Relaxed structures: Im-3m Ra(100) on Im-3m Ta(100)

2 cells of Ra(100) on 5 of Ta(100), with [011] along [02-1]; the film is strained by +0.2% and +0.2% in the plane and +0.6% along its normal. The learned potential PET-MAD placed the film on the substrate, for up to three pairs of terminations. DFT then relaxed up to 6 Å on each side of the interface, with the rest of the substrate held and the rest of the film rigid, and the same atoms of each slab alone.

The interface (Ra10Ta35), relaxed in r2SCAN+rVV10:
45
Lattice="3.294 6.588 0 -6.588 3.294 0 0 0 35.84" pbc="T T F"
Ta -3.3 3.293 6.88
Ta -0.006 3.293 6.88
Ta -3.3 6.587 6.88
Ta -0.006 6.587 6.88
Ta 3.288 6.587 6.88
Ta -1.651 1.644 8.32
Ta -4.945 4.938 8.32
Ta -1.651 4.938 8.32
Ta 1.643 4.938 8.32
Ta -1.651 8.232 8.32
Ta -3.296 3.292 9.987
Ta -0.002 3.292 9.987
Ta -3.296 6.586 9.987
Ta -0.002 6.586 9.987
Ta 3.292 6.586 9.987
Ta -1.647 1.647 11.665
Ta -4.941 4.941 11.665
Ta -1.647 4.941 11.665
Ta 1.647 4.941 11.665
Ta -1.647 8.235 11.665
Ta -3.32 3.278 13.338
Ta 0.017 3.256 13.339
Ta -3.305 6.615 13.341
Ta 0.039 6.6 13.343
Ta -6.584 3.3 13.402
Ta -1.642 4.942 14.828
Ta -1.737 1.585 15.034
Ta 1.724 4.831 15.034
Ta -4.99 5.042 15.042
Ta -1.539 8.298 15.029
Ta -6.572 3.306 16.506
Ta -0.415 3.27 16.542
Ta -3.308 3.708 16.545
Ta 0.045 6.162 16.524
Ta -2.841 6.615 16.554
Ra -3.095 1.578 18.974
Ra -4.906 6.328 18.972
Ra -1.487 4.836 20.354
Ra -3.189 9.599 20.539
Ra -4.811 6.372 23.293
Ra 0.13 8.019 23.293
Ra -1.519 4.735 26.001
Ra -3.166 9.676 26.001
Ra -4.802 6.378 28.945
Ra 0.139 8.025 28.945

The strained slab of Im-3m Ra(100) alone (Ra10), relaxed in r2SCAN+rVV10:
10
Lattice="3.294 6.588 0 -6.588 3.294 0 0 0 25.6" pbc="T T F"
Ra -4.76 6.294 7.149
Ra 0.206 7.934 7.147
Ra -1.473 4.656 10.108
Ra -3.104 9.582 10.108
Ra -4.758 6.283 12.802
Ra 0.183 7.93 12.802
Ra -1.466 4.647 15.51
Ra -3.113 9.588 15.51
Ra -4.748 6.29 18.453
Ra 0.193 7.937 18.453
